Relaxed structures from a DFT study of (bis(trimethylsilyl)amido)diethylindium adsorbed on hydroxylated α-Al2O3(0001), with 15.3 bridging OH per nm²

They can include metastable forms and reference structures, such as a clean host or a free molecule. Learned potentials proposed many of the starting structures, and made any amorphous part.

The free adsorbate (C10H28InNSi2), relaxed in r2SCAN+rVV10:
42
C10H28InNSi2
In -0.28 1.843 0.032
C -1.304 1.341 2.913
C -0.976 2.501 1.979
H -1.6 1.692 3.906
H -2.123 0.732 2.526
H -0.451 0.67 3.041
H -1.842 3.151 1.831
H -0.188 3.134 2.397
C 0.872 1.78 -2.843
C 0.185 2.747 -1.885
H 1.044 2.235 -3.823
H 0.281 0.875 -2.998
H 1.842 1.456 -2.461
H -0.761 3.107 -2.298
H 0.796 3.635 -1.707
C 2.538 0.856 0.894
Si 1.616 -0.724 0.42
C 1.671 -1.888 1.889
C 2.553 -1.543 -0.983
N 0.033 -0.255 -0.007
Si -1.344 -1.154 -0.458
C -2.696 0.101 -0.869
C -1.065 -2.222 -1.975
C -1.983 -2.271 0.906
H 3.575 0.646 1.17
H 2.083 1.354 1.758
H 2.587 1.575 0.066
H 2.699 -2.087 2.201
H 1.131 -1.479 2.746
H 1.213 -2.85 1.644
H 2.566 -0.915 -1.876
H 3.588 -1.754 -0.702
H 2.09 -2.493 -1.261
H -2.416 0.746 -1.709
H -3.627 -0.395 -1.158
H -2.947 0.738 -0.011
H -0.339 -3.012 -1.77
H -1.991 -2.706 -2.296
H -0.683 -1.636 -2.814
H -2.172 -1.712 1.825
H -2.914 -2.765 0.613
H -1.259 -3.053 1.144

A slab (Al49C10H49InNO84Si2), relaxed in r2SCAN+rVV10 with the first 35 atoms held:
196
Lattice="12.5758 0 0 -6.2879 10.891 0 0 0 31" pbc="T T F"
Al 0.001 0 5
Al 8.085 1.556 5
Al 3.594 3.112 5
Al -0.897 4.668 5
Al 7.187 6.224 5
Al 2.696 7.78 5
Al -1.796 9.335 5
O 11.002 0.59 5.137
O 1.299 1.069 5.137
O 3.871 1.453 5.137
O 6.511 2.146 5.137
O 9.383 2.625 5.137
O -0.621 3.009 5.137
O 2.019 3.702 5.137
O 4.892 4.181 5.137
O 7.464 4.565 5.137
O -2.472 5.258 5.137
O 0.401 5.737 5.137
O 2.972 6.121 5.137
O 5.612 6.814 5.137
O -4.091 7.293 5.137
O -1.519 7.677 5.137
O 1.121 8.369 5.137
O 3.994 8.848 5.137
O 6.565 9.233 5.137
O -3.37 9.925 5.137
O -0.498 10.404 5.137
O 2.074 10.789 5.137
Al 5.391 1.038 6.002
Al 0.899 2.594 6.002
Al 8.984 4.149 6.002
Al 4.492 5.705 6.002
Al 0.001 7.261 6.002
Al -4.49 8.817 6.002
Al 3.594 10.373 6.002
Al 2.695 0.52 6.281
Al 10.78 2.075 6.281
Al 6.289 3.631 6.28
Al 1.797 5.187 6.283
Al -2.695 6.741 6.28
Al 5.39 8.3 6.281
Al 0.9 9.854 6.28
O 4.278 0.065 7.281
O 6.789 0.556 7.278
O 9.599 0.932 7.277
O -0.214 1.626 7.28
O 2.298 2.122 7.283
O 5.108 2.49 7.28
O 7.868 3.175 7.279
O 10.381 3.669 7.275
O 0.616 4.049 7.287
O 3.375 4.732 7.284
O 5.887 5.224 7.277
O 8.696 5.599 7.275
O -1.114 6.288 7.281
O 1.399 6.78 7.282
O 4.204 7.153 7.281
O 6.969 7.846 7.276
O -3.091 8.337 7.276
O -0.284 8.71 7.28
O 2.479 9.399 7.279
O 4.995 9.896 7.277
O -4.772 10.271 7.277
Al 7.184 6.222 8.147
Al -1.796 9.332 8.147
Al 0.004 0.006 8.152
Al 8.089 1.552 8.151
Al 3.597 3.112 8.151
Al -0.904 4.665 8.153
Al 2.694 7.779 8.153
Al 5.391 1.033 8.611
Al 0.899 2.605 8.623
Al 8.974 4.144 8.61
Al 4.485 5.707 8.612
Al -0.002 7.26 8.609
Al -4.493 8.821 8.606
Al 3.599 10.374 8.61
O 8.367 0.117 9.462
O 11.188 0.481 9.467
O 1.121 0.97 9.464
O 3.868 1.676 9.455
O 6.698 2.026 9.464
O 9.195 2.515 9.463
O -0.626 3.239 9.464
O 2.202 3.606 9.505
O 4.699 4.08 9.479
O 7.455 4.784 9.461
O -2.297 5.144 9.456
O 0.202 5.643 9.484
O 2.97 6.327 9.483
O 5.8 6.701 9.455
O 8.29 7.185 9.452
O -1.525 7.892 9.469
O 1.31 8.254 9.466
O 3.817 8.74 9.456
O 6.57 9.464 9.457
O -3.18 9.814 9.459
O -0.676 10.289 9.471
Al 2.702 0.517 10.39
Al 10.776 2.076 10.395
Al 6.296 3.621 10.389
Al 1.763 5.203 10.434
Al -2.732 6.727 10.371
Al 5.412 8.309 10.383
Al 0.92 9.844 10.376
Al -0.013 0.029 10.725
Al 8.062 1.567 10.725
Al 3.588 3.12 10.716
Al -0.928 4.689 10.726
Al 7.144 6.239 10.719
Al 2.726 7.791 10.722
Al -1.816 9.346 10.711
O 5.128 2.643 11.543
O 4.271 7.314 11.524
O 6.939 0.416 11.606
H 4.836 0.591 11.646
O 9.601 1.104 11.579
O -0.415 1.559 11.603
O 2.472 2.01 11.61
H 0.316 2.2 11.629
O 7.66 3.09 11.625
O 10.511 3.568 11.594
O 0.601 4.26 11.61
O 6.024 5.106 11.609
H 3.966 5.29 11.604
O 8.677 5.761 11.56
O -1.389 6.206 11.626
H -0.781 6.955 11.613
O 6.78 7.774 11.609
O -2.965 8.23 11.584
H 7.545 8.373 11.629
O -0.267 8.82 11.58
O 2.283 9.307 11.616
O 5.147 9.789 11.602
O -4.756 10.447 11.56
O -2.202 10.863 11.623
H 8.419 3.698 11.651
O 3.217 4.662 11.698
O 1.668 6.659 11.661
H 3.028 9.93 11.666
H 0.864 7.132 11.886
H 7.326 0.151 12.445
H 2.843 1.72 12.448
H 6.401 4.815 12.444
H 5.495 9.5 12.449
H 9.745 1.374 12.487
H 5.304 2.817 12.468
H -1.751 3.335 12.471
H 8.859 5.995 12.47
H 4.406 7.477 12.457
H -2.675 7.988 12.466
H -0.146 9.139 12.478
H -4.577 10.642 12.481
H 0.636 4.462 12.564
H 1.245 1.366 13.546
H 11.333 1.887 13.745
H -0.499 7.3 13.67
H 5.713 6.745 13.811
H 3.276 7.601 13.915
In 2.967 4.837 14.018
H 1.192 7.686 14.047
H 4.295 2.329 14.131
H 5.416 3.681 14.268
C 0.231 7.408 14.475
C 1.425 1.46 14.617
H 10.539 3.239 14.609
C 4.442 3.304 14.607
N 0.903 4.457 14.615
C 3.662 6.844 14.603
C -1.333 2.41 14.702
H 2.495 1.508 14.816
C 5.184 6.923 14.752
H -2.19 5.518 14.883
H 1.034 0.558 15.099
H 5.512 7.904 15.118
H -0.106 8.22 15.127
Si 0.41 2.909 15.237
H 10.819 1.703 15.422
Si 0.211 5.815 15.464
H 5.554 6.182 15.465
H 3.186 7.065 15.562
C -1.627 5.598 15.818
C 4.472 3.148 16.128
H -1.98 6.494 16.339
H -1.881 4.739 16.44
H 5.279 2.491 16.467
H 3.536 2.73 16.506
H 4.612 4.111 16.629
C 0.457 2.819 17.118
H 2.105 5.834 17.122
C 1.056 6.138 17.121
H 0.284 1.784 17.428
H 1.021 7.201 17.375
H 1.422 3.13 17.525
H -0.311 3.43 17.595
H 0.565 5.593 17.93

A slab (Al49C10H49InNO84Si2), relaxed in r2SCAN+rVV10 with the first 35 atoms held:
196
Lattice="12.5758 0 0 -6.2879 10.891 0 0 0 31" pbc="T T F"
Al 0.001 0 5
Al 8.085 1.556 5
Al 3.594 3.112 5
Al -0.897 4.668 5
Al 7.187 6.224 5
Al 2.696 7.78 5
Al -1.796 9.335 5
O 11.002 0.59 5.137
O 1.299 1.069 5.137
O 3.871 1.453 5.137
O 6.511 2.146 5.137
O 9.383 2.625 5.137
O -0.621 3.009 5.137
O 2.019 3.702 5.137
O 4.892 4.181 5.137
O 7.464 4.565 5.137
O -2.472 5.258 5.137
O 0.401 5.737 5.137
O 2.972 6.121 5.137
O 5.612 6.814 5.137
O -4.091 7.293 5.137
O -1.519 7.677 5.137
O 1.121 8.369 5.137
O 3.994 8.848 5.137
O 6.565 9.233 5.137
O -3.37 9.925 5.137
O -0.498 10.404 5.137
O 2.074 10.789 5.137
Al 5.391 1.038 6.002
Al 0.899 2.594 6.002
Al 8.984 4.149 6.002
Al 4.492 5.705 6.002
Al 0.001 7.261 6.002
Al -4.49 8.817 6.002
Al 3.594 10.373 6.002
Al 2.696 0.52 6.28
Al 10.78 2.074 6.281
Al 6.289 3.631 6.281
Al 1.798 5.187 6.281
Al -2.694 6.743 6.281
Al 5.39 8.298 6.281
Al 0.899 9.855 6.281
O 4.275 0.065 7.278
O 6.789 0.559 7.277
O 9.598 0.934 7.278
O -0.215 1.621 7.279
O 2.298 2.115 7.276
O 5.107 2.488 7.278
O 7.869 3.179 7.28
O 10.381 3.675 7.282
O 0.616 4.046 7.279
O 3.378 4.733 7.279
O 5.891 5.227 7.276
O 8.703 5.601 7.284
O -1.114 6.287 7.284
O 1.397 6.78 7.28
O 4.207 7.156 7.278
O 6.97 7.845 7.279
O -3.09 8.337 7.279
O -0.286 8.709 7.28
O 2.478 9.4 7.279
O 4.992 9.894 7.277
O -4.775 10.267 7.278
Al 3.595 3.11 8.15
Al -0.893 4.665 8.149
Al 7.184 6.222 8.149
Al -1.796 9.336 8.148
Al 8.086 1.557 8.152
Al 2.696 7.778 8.152
Al -6.288 10.89 8.15
Al 5.389 1.038 8.611
Al 0.901 2.591 8.612
Al 8.983 4.154 8.616
Al 4.486 5.705 8.613
Al 0.002 7.258 8.612
Al -4.497 8.821 8.608
Al 3.589 10.372 8.612
O 8.359 0.122 9.461
O 11.184 0.476 9.465
O 1.115 0.96 9.463
O 3.87 1.673 9.462
O 6.695 2.034 9.467
O 9.197 2.524 9.465
O -0.627 3.227 9.453
O 2.206 3.588 9.464
O 4.711 4.073 9.462
O 7.462 4.79 9.463
O -2.276 5.156 9.492
O 0.21 5.629 9.484
O 2.968 6.344 9.464
O 5.794 6.701 9.467
O 8.294 7.191 9.459
O -1.52 7.88 9.478
O 1.305 8.259 9.461
O 3.806 8.743 9.464
O 6.562 9.455 9.463
O -3.184 9.809 9.464
O -0.686 10.294 9.458
Al 2.699 0.515 10.391
Al 10.776 2.068 10.386
Al 6.291 3.629 10.394
Al 1.805 5.18 10.408
Al -2.715 6.747 10.377
Al 5.386 8.297 10.391
Al 0.901 9.853 10.388
Al 12.556 0.017 10.719
Al 8.06 1.574 10.724
Al 3.577 3.127 10.716
Al -0.893 4.657 10.715
Al 7.161 6.244 10.719
Al 2.67 7.799 10.723
Al -1.811 9.357 10.716
O 8.721 5.779 11.546
O -0.274 8.877 11.548
O 6.931 0.443 11.604
O 9.601 1.11 11.567
O -0.415 1.544 11.611
O 2.448 1.999 11.604
H 0.338 2.159 11.631
O 5.115 2.658 11.568
O 7.666 3.099 11.627
O -2.034 3.568 11.61
H 8.423 3.708 11.64
O 0.637 4.199 11.565
O 3.186 4.659 11.606
O 6.044 5.115 11.612
H 3.941 5.272 11.63
O 1.524 6.673 11.587
H -0.49 6.813 11.624
O 4.211 7.327 11.569
O 6.765 7.767 11.622
O -2.936 8.215 11.592
H 7.507 8.396 11.634
O 2.269 9.319 11.627
O 5.139 9.782 11.607
O -4.768 10.431 11.57
O -2.22 10.868 11.628
H 4.819 0.594 11.662
O -1.241 6.188 11.737
H 3.022 9.934 11.66
H 7.298 0.164 12.447
H -1.665 3.248 12.438
H 5.512 9.506 12.447
H 9.732 1.372 12.48
H 2.812 1.738 12.454
H 5.267 2.887 12.485
H 0.749 4.253 12.525
H 6.41 4.839 12.456
H 8.848 5.987 12.472
H 1.839 6.419 12.458
H 4.356 7.588 12.478
H -2.645 8.026 12.486
H -0.134 9.114 12.465
H -4.604 10.694 12.476
H 11.114 1.763 13.733
H 3.162 3.56 13.662
H 3.159 6.203 13.749
H 8.829 4.827 13.949
H 8.244 7.328 13.885
In -1.186 6 14.078
H 0.315 8.345 14.083
H 9.854 2.974 14.15
H -1.397 8.734 14.239
H 1.885 7.233 14.446
C 10.634 2.322 14.544
C 9.299 5.538 14.634
C 2.572 6.412 14.647
C -0.608 8.06 14.593
N 0.221 4.451 14.683
C 3.101 3.535 14.752
C 8.441 6.795 14.82
H 0.935 1.256 15.024
H 2.909 2.516 15.087
H 4.078 3.838 15.145
H 10.146 1.593 15.199
H 7.459 6.558 15.246
Si 1.82 4.805 15.283
H 3.281 6.768 15.401
Si -0.585 3.16 15.539
H -3.658 7.51 15.496
H 9.377 5.005 15.585
C 0.529 1.698 15.939
C -0.439 8.205 16.106
H -0.089 0.935 16.424
H -0.239 9.239 16.404
H 0.393 7.598 16.472
H 1.36 1.918 16.609
H -1.331 7.883 16.65
C -1.326 3.744 17.175
H -1.605 4.8 17.159
C 1.876 4.916 17.164
H 10.355 3.17 17.428
H 2.876 5.233 17.474
H 1.161 5.641 17.559
H 1.675 3.962 17.652
H -0.614 3.618 17.993

A slab (Al49C10H49InNO84Si2), relaxed in r2SCAN+rVV10 with the first 35 atoms held:
196
Lattice="12.5758 0 0 -6.2879 10.891 0 0 0 31" pbc="T T F"
Al 0.001 0 5
Al 8.085 1.556 5
Al 3.594 3.112 5
Al -0.897 4.668 5
Al 7.187 6.224 5
Al 2.696 7.78 5
Al -1.796 9.335 5
O 11.002 0.59 5.137
O 1.299 1.069 5.137
O 3.871 1.453 5.137
O 6.511 2.146 5.137
O 9.383 2.625 5.137
O -0.621 3.009 5.137
O 2.019 3.702 5.137
O 4.892 4.181 5.137
O 7.464 4.565 5.137
O -2.472 5.258 5.137
O 0.401 5.737 5.137
O 2.972 6.121 5.137
O 5.612 6.814 5.137
O -4.091 7.293 5.137
O -1.519 7.677 5.137
O 1.121 8.369 5.137
O 3.994 8.848 5.137
O 6.565 9.233 5.137
O -3.37 9.925 5.137
O -0.498 10.404 5.137
O 2.074 10.789 5.137
Al 5.391 1.038 6.002
Al 0.899 2.594 6.002
Al 8.984 4.149 6.002
Al 4.492 5.705 6.002
Al 0.001 7.261 6.002
Al -4.49 8.817 6.002
Al 3.594 10.373 6.002
Al 2.697 0.519 6.28
Al 10.78 2.075 6.281
Al 6.288 3.631 6.28
Al 1.797 5.188 6.282
Al -2.694 6.743 6.28
Al 5.39 8.298 6.282
Al 0.899 9.853 6.281
O 4.276 0.065 7.279
O 6.789 0.559 7.275
O 9.601 0.933 7.283
O -0.216 1.62 7.285
O 2.294 2.112 7.279
O 5.105 2.489 7.276
O 7.867 3.178 7.277
O 10.383 3.669 7.277
O 0.611 4.042 7.282
O 3.377 4.734 7.277
O 5.891 5.227 7.277
O 8.699 5.601 7.279
O -1.113 6.288 7.28
O 1.399 6.781 7.28
O 4.208 7.158 7.279
O 6.971 7.846 7.281
O -3.092 8.338 7.276
O -0.282 8.711 7.277
O 2.48 9.401 7.28
O 4.992 9.899 7.285
O -4.773 10.271 7.281
Al 0.005 0 8.15
Al 8.083 1.556 8.145
Al 3.594 3.111 8.147
Al -1.792 9.333 8.149
Al -0.901 4.667 8.151
Al 7.186 6.222 8.153
Al 2.696 7.779 8.155
Al 5.386 1.036 8.61
Al 0.897 2.596 8.615
Al 8.977 4.154 8.608
Al 4.488 5.706 8.612
Al 0.001 7.258 8.613
Al -4.489 8.815 8.611
Al 3.592 10.375 8.616
O 8.359 0.12 9.46
O 11.193 0.49 9.495
O 1.102 0.969 9.489
O 3.866 1.676 9.458
O 6.691 2.035 9.462
O 9.189 2.522 9.455
O -0.626 3.211 9.479
O 2.207 3.593 9.457
O 4.708 4.075 9.461
O 7.461 4.788 9.466
O -2.284 5.142 9.46
O 0.217 5.619 9.465
O 2.971 6.346 9.464
O 5.798 6.7 9.465
O 8.301 7.186 9.466
O -1.519 7.899 9.459
O 1.306 8.256 9.469
O 3.808 8.745 9.467
O 6.563 9.456 9.458
O -3.184 9.813 9.462
O -0.68 10.296 9.461
Al 2.706 0.519 10.39
Al 10.751 2.081 10.38
Al 6.285 3.628 10.393
Al 1.802 5.185 10.395
Al -2.69 6.739 10.384
Al 5.389 8.291 10.385
Al 0.901 9.851 10.392
Al 8.054 1.573 10.71
Al 3.573 3.132 10.712
Al -0.905 4.685 10.724
Al 7.167 6.24 10.726
Al 2.675 7.796 10.731
Al -1.814 9.353 10.718
Al 6.282 10.888 10.719
O 6.932 0.448 11.599
H 4.827 0.612 11.638
O 9.608 1.109 11.553
O 2.427 2.012 11.587
O 5.108 2.656 11.563
O 7.665 3.094 11.623
O -2.044 3.553 11.581
H 8.404 3.725 11.63
O 0.631 4.205 11.556
O 3.174 4.655 11.615
O 6.036 5.111 11.606
H 3.925 5.272 11.646
O 8.711 5.765 11.57
O -1.315 6.216 11.601
O 1.538 6.67 11.599
H -0.559 6.827 11.632
O 4.22 7.324 11.566
O 6.765 7.765 11.623
O -2.942 8.226 11.607
H 7.524 8.372 11.642
O -0.275 8.88 11.568
O 2.275 9.323 11.627
O 5.144 9.782 11.599
H 3.027 9.94 11.642
O -4.752 10.426 11.556
O -2.21 10.883 11.605
H 0.381 2.124 11.71
O -0.38 1.506 11.769
H -2.561 7.947 12.444
H 5.516 9.478 12.43
H 7.282 0.204 12.459
H 9.684 1.422 12.459
H 2.737 1.782 12.466
H 5.241 2.896 12.481
H -1.81 3.386 12.496
H 0.852 4.207 12.489
H 6.387 4.838 12.457
H 8.882 6.011 12.479
H 1.858 6.384 12.458
H 4.398 7.538 12.482
H -0.107 9.125 12.478
H -4.55 10.581 12.479
H 3.16 0.322 13.663
H 3.489 3.682 13.727
H -0.926 5.266 13.659
H 9.377 2.562 13.828
H 4.117 9.095 13.919
H 6.758 9.529 13.927
H 2.486 10.866 13.887
In 11.88 1.177 14.098
C 9.786 1.825 14.527
H -2.16 4.297 14.473
C -1.254 4.884 14.628
C 6.026 9.962 14.615
C 2.868 0.408 14.714
C 8.78 0.684 14.72
H 4.64 2.696 14.667
C 3.702 3.262 14.715
H 7.761 1.07 14.841
N 0.746 2.608 14.82
C 4.815 9.033 14.76
H 1.889 5.614 14.936
H 5.127 7.987 14.863
H -4.117 10.496 14.949
H -1.552 5.758 15.219
H 3.788 0.192 15.269
Si 2.332 2.109 15.317
H 3.867 4.1 15.393
H 9.888 2.376 15.466
H 9.01 0.1 15.613
Si 0.088 4.01 15.606
H 4.233 9.278 15.649
H 6.543 10.023 15.577
C 1.387 5.348 15.871
H 0.89 6.247 16.248
H 2.16 5.077 16.591
C 2.501 1.998 17.188
H -1.398 2.81 17.226
C -0.658 3.613 17.287
H 3.505 1.651 17.449
H 1.784 1.29 17.613
H 2.351 2.957 17.687
H -1.164 4.49 17.702
H 0.099 3.297 18.006

A slab (Al49C10H49InNO84Si2), relaxed in r2SCAN+rVV10 with the first 35 atoms held:
196
Lattice="12.5758 0 0 -6.2879 10.891 0 0 0 31" pbc="T T F"
Al 0.001 0 5
Al 8.085 1.556 5
Al 3.594 3.112 5
Al -0.897 4.668 5
Al 7.187 6.224 5
Al 2.696 7.78 5
Al -1.796 9.335 5
O 11.002 0.59 5.137
O 1.299 1.069 5.137
O 3.871 1.453 5.137
O 6.511 2.146 5.137
O 9.383 2.625 5.137
O -0.621 3.009 5.137
O 2.019 3.702 5.137
O 4.892 4.181 5.137
O 7.464 4.565 5.137
O -2.472 5.258 5.137
O 0.401 5.737 5.137
O 2.972 6.121 5.137
O 5.612 6.814 5.137
O -4.091 7.293 5.137
O -1.519 7.677 5.137
O 1.121 8.369 5.137
O 3.994 8.848 5.137
O 6.565 9.233 5.137
O -3.37 9.925 5.137
O -0.498 10.404 5.137
O 2.074 10.789 5.137
Al 5.391 1.038 6.002
Al 0.899 2.594 6.002
Al 8.984 4.149 6.002
Al 4.492 5.705 6.002
Al 0.001 7.261 6.002
Al -4.49 8.817 6.002
Al 3.594 10.373 6.002
Al 2.695 0.519 6.282
Al 10.78 2.074 6.281
Al 6.288 3.631 6.281
Al 1.798 5.187 6.281
Al -2.696 6.744 6.281
Al 5.391 8.298 6.282
Al 0.899 9.854 6.28
O 4.276 0.066 7.28
O 6.789 0.558 7.276
O 9.597 0.933 7.279
O -0.219 1.623 7.284
O 2.295 2.115 7.279
O 5.106 2.488 7.278
O 7.868 3.177 7.28
O 10.38 3.673 7.281
O 0.612 4.044 7.279
O 3.378 4.732 7.28
O 5.894 5.224 7.28
O 8.698 5.6 7.281
O -1.116 6.289 7.279
O 1.4 6.782 7.276
O 4.21 7.155 7.278
O 6.972 7.846 7.282
O -3.093 8.339 7.278
O -0.281 8.713 7.276
O 2.481 9.399 7.28
O 4.992 9.895 7.279
O -4.776 10.271 7.279
Al 8.083 1.554 8.145
Al -0.898 4.671 8.144
Al 3.593 3.11 8.152
Al 7.187 6.226 8.158
Al 2.7 7.774 8.151
Al -1.795 9.334 8.151
Al -6.286 10.89 8.155
Al 5.382 1.036 8.611
Al 0.892 2.596 8.614
Al 8.981 4.152 8.607
Al 4.496 5.703 8.614
Al 0.001 7.265 8.607
Al -4.493 8.821 8.615
Al 3.592 10.367 8.611
O 8.355 0.11 9.46
O 11.18 0.479 9.469
O 1.104 0.97 9.472
O 3.866 1.677 9.465
O 6.69 2.027 9.466
O 9.187 2.52 9.468
O -0.637 3.239 9.468
O 2.201 3.59 9.467
O 4.707 4.07 9.463
O 7.475 4.776 9.479
O -2.3 5.157 9.481
O 0.219 5.631 9.453
O 2.976 6.341 9.464
O 5.807 6.694 9.465
O 8.301 7.184 9.469
O -1.515 7.909 9.451
O 1.31 8.251 9.466
O 3.814 8.739 9.466
O 6.565 9.46 9.466
O -3.186 9.824 9.462
O -0.681 10.3 9.466
Al 2.691 0.521 10.393
Al 10.765 2.075 10.378
Al 6.288 3.622 10.39
Al 1.803 5.183 10.391
Al -2.687 6.781 10.394
Al 5.404 8.288 10.386
Al 0.899 9.832 10.391
Al 12.544 0.034 10.731
Al 8.043 1.531 10.709
Al 3.572 3.131 10.724
Al -0.903 4.709 10.701
Al 7.198 6.224 10.738
Al 2.684 7.791 10.723
Al -1.811 9.373 10.724
O 6.927 0.414 11.608
O 9.598 1.115 11.557
O -0.451 1.572 11.623
O 2.44 2.007 11.607
O 5.112 2.658 11.577
O 7.643 3.038 11.643
O 10.469 3.627 11.609
O 0.613 4.213 11.561
O 3.173 4.653 11.626
O 6.049 5.104 11.584
H 3.922 5.274 11.644
O -1.303 6.228 11.603
O 1.549 6.665 11.602
H -0.557 6.851 11.639
O 4.225 7.318 11.571
O 6.776 7.759 11.614
O -2.958 8.254 11.559
H 7.531 8.373 11.618
O -0.278 8.865 11.564
O 2.278 9.311 11.627
O 5.144 9.778 11.615
O -4.779 10.451 11.574
O -2.222 10.886 11.631
H 4.811 0.619 11.66
H 0.303 2.187 11.651
H 8.481 3.514 11.653
O 8.73 5.875 11.694
H 3.033 9.922 11.65
H 9.175 5.022 11.78
H 7.308 0.146 12.448
H 2.816 1.731 12.447
H 1.906 6.386 12.449
H -2.694 7.93 12.422
H 5.541 9.498 12.443
H 9.754 1.317 12.481
H 5.265 2.932 12.483
H -1.754 3.343 12.459
H 0.743 4.473 12.474
H 6.35 4.866 12.463
H 4.382 7.587 12.476
H -0.122 9.099 12.479
H -4.595 10.674 12.486
H -4.303 8.295 13.627
H -0.943 5.181 13.831
H 9.204 2.936 13.899
H 6.917 3.729 13.886
H 10.616 1.898 14.23
H -1.831 7.652 14.17
H 5.646 4.894 14.32
H 0.16 3.884 14.369
C -3.948 8.012 14.617
H -2.209 9.332 14.574
C 9.846 2.532 14.688
C 6.571 4.419 14.664
C -0.549 4.65 14.705
C -2.458 8.29 14.804
In 8.139 5.922 14.889
H 9.219 1.887 15.31
H 0.004 5.378 15.306
H -4.543 8.575 15.342
Si -1.907 3.865 15.743
H 5.618 2.846 15.835
H -2.141 8.086 15.829
C 6.341 3.657 15.968
H 7.27 3.22 16.337
N 9.534 5.027 16.264
H -0.279 2.291 16.716
H 5.955 4.304 16.759
C -1.054 2.939 17.136
H 6.949 6.433 17.425
H -4.455 7.764 17.43
H 10.826 2.304 17.687
H -0.567 3.604 17.853
Si 9.297 5.577 17.87
C 7.866 6.809 17.895
H -1.517 7.341 17.983
H -0.916 5.822 18.641
C -1.792 6.473 18.587
H 7.977 3.635 18.715
H 7.599 7.023 18.934
C 8.832 4.213 19.074
H 9.656 3.518 19.247
H -1.999 6.825 19.601
H 8.56 4.642 20.042

A slab (Al49H21O84), relaxed in r2SCAN+rVV10 with the first 35 atoms held:
154
Lattice="12.5758 0 0 -6.2879 10.891 0 0 0 24" pbc="T T F"
Al 0.001 0 5
Al 8.085 1.556 5
Al 3.594 3.112 5
Al -0.897 4.668 5
Al 7.187 6.224 5
Al 2.696 7.78 5
Al -1.796 9.335 5
O 11.002 0.59 5.137
O 1.299 1.069 5.137
O 3.871 1.453 5.137
O 6.511 2.146 5.137
O 9.383 2.625 5.137
O -0.621 3.009 5.137
O 2.019 3.702 5.137
O 4.892 4.181 5.137
O 7.464 4.565 5.137
O -2.472 5.258 5.137
O 0.401 5.737 5.137
O 2.972 6.121 5.137
O 5.612 6.814 5.137
O -4.091 7.293 5.137
O -1.519 7.677 5.137
O 1.121 8.369 5.137
O 3.994 8.848 5.137
O 6.565 9.233 5.137
O -3.37 9.925 5.137
O -0.498 10.404 5.137
O 2.074 10.789 5.137
Al 5.391 1.038 6.002
Al 0.899 2.594 6.002
Al 8.984 4.149 6.002
Al 4.492 5.705 6.002
Al 0.001 7.261 6.002
Al -4.49 8.817 6.002
Al 3.594 10.373 6.002
Al 2.696 0.521 6.281
Al 10.781 2.075 6.281
Al 6.288 3.631 6.281
Al 1.797 5.187 6.282
Al -2.695 6.741 6.28
Al 5.39 8.299 6.281
Al 0.9 9.854 6.28
O 4.278 0.064 7.283
O 6.789 0.556 7.28
O 9.599 0.933 7.278
O -0.215 1.625 7.282
O 2.298 2.117 7.278
O 5.106 2.486 7.279
O 7.867 3.175 7.28
O 10.381 3.67 7.279
O 0.613 4.048 7.281
O 3.376 4.733 7.279
O 5.889 5.226 7.275
O 8.698 5.599 7.278
O -1.116 6.29 7.282
O 1.397 6.783 7.279
O 4.207 7.157 7.277
O 6.97 7.846 7.278
O -3.092 8.336 7.279
O -0.286 8.711 7.281
O 2.48 9.4 7.28
O 4.995 9.897 7.278
O -4.772 10.269 7.278
Al 8.088 1.553 8.149
Al 7.184 6.221 8.149
Al -1.797 9.332 8.148
Al 0.006 0.005 8.152
Al 3.594 3.111 8.153
Al -0.9 4.667 8.155
Al 2.697 7.777 8.152
Al 5.386 1.036 8.612
Al 0.899 2.602 8.617
Al 8.975 4.147 8.611
Al 4.486 5.704 8.613
Al -0.002 7.26 8.608
Al -4.495 8.819 8.608
Al 3.601 10.374 8.609
O 8.367 0.122 9.458
O 11.189 0.483 9.469
O 1.115 0.967 9.466
O 3.869 1.673 9.464
O 6.694 2.026 9.47
O 9.195 2.52 9.468
O -0.619 3.24 9.473
O 2.198 3.597 9.472
O 4.707 4.071 9.459
O 7.454 4.784 9.46
O -2.294 5.143 9.467
O 0.203 5.644 9.479
O 2.973 6.346 9.463
O 5.796 6.703 9.462
O 8.289 7.185 9.457
O -1.522 7.891 9.477
O 1.305 8.262 9.462
O 3.818 8.744 9.462
O 6.569 9.462 9.462
O -3.183 9.813 9.464
O -0.678 10.29 9.476
Al 2.7 0.518 10.392
Al 10.781 2.079 10.391
Al 6.283 3.623 10.387
Al 1.793 5.204 10.421
Al -2.73 6.726 10.375
Al 5.406 8.306 10.389
Al 0.923 9.849 10.363
Al -0.018 0.03 10.725
Al 8.06 1.572 10.722
Al 3.566 3.142 10.721
Al -0.919 4.696 10.729
Al 7.14 6.238 10.721
Al 2.722 7.788 10.724
Al -1.818 9.345 10.712
O 4.256 7.32 11.55
O 6.943 0.414 11.61
O 9.601 1.1 11.57
O -0.422 1.549 11.631
O 2.447 1.997 11.603
O 5.107 2.647 11.566
O 7.654 3.088 11.63
O -2.047 3.558 11.612
H 8.406 3.704 11.65
O 0.609 4.259 11.607
O 3.163 4.654 11.613
O 6.028 5.101 11.61
O 8.674 5.753 11.556
O 1.616 6.685 11.639
O 6.774 7.77 11.622
O -2.968 8.227 11.585
H 7.538 8.372 11.634
O -0.273 8.817 11.605
O 2.281 9.316 11.608
O 5.144 9.787 11.605
H 3.03 9.935 11.644
O -4.765 10.441 11.571
O -2.205 10.859 11.632
H 4.823 0.598 11.654
H 0.328 2.167 11.667
H 3.891 5.29 11.682
O -1.405 6.19 11.655
H -0.804 6.938 11.73
H 0.82 7.221 11.718
H 7.372 0.135 12.423
H -1.64 3.281 12.436
H 6.429 4.821 12.436
H 5.52 9.495 12.438
H 9.769 1.364 12.474
H 2.82 1.744 12.45
H 5.267 2.922 12.469
H 0.816 4.646 12.46
H 8.876 5.973 12.464
H 4.378 7.5 12.48
H -2.68 7.983 12.465
H -0.151 9.214 12.471
H -4.607 10.71 12.475
